Relaxed crystal structures

W3Mn20C6 (R-3m), relaxed in r2SCAN:
{"group": "R-3m", "cell": {"a": 7.637, "c": 18.561}, "sites": [["W", "3a", 0, 0, 0], ["W", "6c", 0, 0, 0.2512], ["Mn", "6c", 0, 0, 0.3896], ["Mn", "18f", 0.3396, 0, 0], ["Mn", "18h", 0.1134, 0.8866, 0.8834], ["Mn", "18h", 0.157, 0.843, 0.461], ["C", "18h", 0.1418, 0.8582, 0.5687]]}

Mn3Co4Ge (I4/mmm), relaxed in r2SCAN:
{"group": "I4/mmm", "cell": {"a": 4.016, "c": 11.394}, "sites": [["Mn", "2a", 0, 0, 0], ["Mn", "4e", 0, 0, 0.251], ["Co", "8g", 0, 0.5, 0.1255], ["Ge", "2b", 0, 0, 0.5]]}

Mn3Co4Si (Im-3m), relaxed in r2SCAN:
{"group": "Im-3m", "cell": {"a": 5.637}, "sites": [["Si", "2a", 0, 0, 0], ["Mn", "6b", 0, 0.5, 0.5], ["Co", "8c", 0.25, 0.25, 0.25]]}
